Relaxed structures: GaAs0.375Sb0.625/GaAs0.625Sb0.375 on AlP0.375Sb0.625(001)

Each layer is strained to the substrate's lattice, and an alloy is one quasirandom cell.

Bulk GaAs0.625Sb0.375, strained in its (001) plane (GaAs0.625Sb0.375), relaxed in r2SCAN+rVV10:
{"group": "Pm", "cell": {"a": 8.347, "b": 8.347, "c": 11.499, "beta": 90.0}, "sites": [["As", "1a", 0.2453, 0, 0.9426], ["As", "1a", 0.2473, 0, 0.433], ["As", "1a", 0.7537, 0, 0.4329], ["As", "1b", 0.2454, 0.5, 0.4325], ["As", "2c", 0.0032, 0.2461, 0.1924], ["As", "2c", 0.0051, 0.2464, 0.6828], ["As", "2c", 0.4963, 0.2463, 0.1919], ["Ga", "1a", 0.0015, 0, 0.558], ["Ga", "1a", 0.0115, 0, 0.0712], ["Ga", "1a", 0.4873, 0, 0.0673], ["Ga", "1a", 0.5002, 0, 0.545], ["Ga", "1b", 0.0005, 0.5, 0.0803], ["Ga", "1b", 0.0124, 0.5, 0.5658], ["Ga", "1b", 0.4854, 0.5, 0.5537], ["Ga", "1b", 0.4995, 0.5, 0.0755], ["Ga", "2c", 0.2387, 0.2369, 0.815], ["Ga", "2c", 0.248, 0.249, 0.3144], ["Ga", "2c", 0.7514, 0.2376, 0.3066], ["Ga", "2c", 0.7628, 0.2498, 0.8052], ["Sb", "1a", 0.7534, 0, 0.9413], ["Sb", "1b", 0.2459, 0.5, 0.9417], ["Sb", "1b", 0.7522, 0.5, 0.4337], ["Sb", "1b", 0.7542, 0.5, 0.9417], ["Sb", "2c", 0.4966, 0.246, 0.6837]]}

A superlattice of the two layers (28 As, 48 Ga and 20 Sb atoms), relaxed in r2SCAN:
96
Lattice="8.3467 0 0 0 8.3467 0 0 0 35.1477" pbc="T T T"
Ga 0.103 0.004 0.72
Ga 4.074 0.109 0.749
Ga 0.103 4.169 0.738
Ga 4.073 4.062 0.764
As 2.09 0.028 2.219
Sb 6.259 0.031 2.211
As 2.09 4.145 2.23
Sb 6.258 4.143 2.222
Ga 2.154 6.262 3.591
Ga 2.077 2.085 3.673
Ga 6.161 6.263 3.73
Ga 6.278 2.084 3.823
As 4.149 2.085 5.115
As 4.131 6.261 5.111
As 0.03 2.085 5.152
Sb 0.015 6.262 5.167
Ga 4.156 0.003 6.506
Ga 4.156 4.17 6.505
Ga 0.011 0.117 6.631
Ga 0.011 4.056 6.629
Sb 2.122 0.038 8.156
Sb 6.22 0.035 8.16
Sb 2.122 4.135 8.156
Sb 6.221 4.138 8.16
Ga 2.088 6.261 9.663
Ga 6.261 6.26 9.715
Ga 2.196 2.086 9.784
Ga 6.142 2.086 9.823
Sb 0.027 2.085 11.285
As 4.137 2.085 11.286
Sb 0.036 6.261 11.282
Sb 4.143 6.261 11.268
Ga 4.088 0.102 12.763
Ga 4.088 4.071 12.757
Ga 0.108 0.003 12.878
Ga 0.108 4.17 12.872
As 2.138 0.03 14.296
Sb 6.23 0.031 14.304
As 2.138 4.143 14.287
Sb 6.23 4.141 14.293
Ga 2.112 2.091 15.749
Ga 2.198 6.255 15.654
Ga 6.124 6.254 15.814
Ga 6.252 2.092 15.914
As 0.041 2.094 17.191
As 4.143 2.093 17.234
Sb 0.025 6.25 17.175
As 4.124 6.252 17.232
Ga 4.148 0.006 18.61
Ga 0.026 0.098 18.628
Ga 4.147 4.165 18.638
Ga 0.025 4.071 18.664
As 2.081 0.027 20.014
As 6.265 0.027 19.965
As 6.263 4.145 20.013
As 2.082 4.144 20.062
Ga 6.337 6.283 21.335
Ga 2.097 2.061 21.449
Ga 6.247 2.061 21.419
Ga 2.006 6.283 21.366
As 4.178 2.04 22.834
As 8.339 2.057 22.799
As 8.339 6.298 22.794
Sb 4.179 6.285 22.853
Ga 8.343 4.176 24.107
Ga 4.176 4.048 24.233
Ga 8.343 0.013 24.266
Ga 4.176 0.104 24.384
As 2.051 0.044 25.73
As 6.295 0.044 25.729
Sb 2.048 4.146 25.734
Sb 6.298 4.146 25.735
Ga 6.263 6.371 27.148
Ga 2.083 6.37 27.158
Ga 1.975 1.992 27.269
Ga 6.373 1.991 27.261
Sb 4.182 2.045 28.744
Sb 4.181 6.302 28.743
Sb 8.339 6.292 28.732
As 8.341 2.038 28.75
Ga 8.34 4.066 30.184
Ga 8.34 0.09 30.26
Ga 4.186 4.168 30.289
Ga 4.186 0.004 30.372
As 2.052 4.141 31.602
As 2.05 0.028 31.657
As 6.302 0.025 31.71
As 6.301 4.143 31.655
Ga 2.068 2.096 33.044
Ga 1.98 6.247 32.95
Ga 6.38 6.247 33.034
Ga 6.281 2.095 33.116
As 4.132 2.094 34.437
Sb 4.14 6.25 34.444
As 0.043 2.096 34.486
As 0.051 6.25 34.479
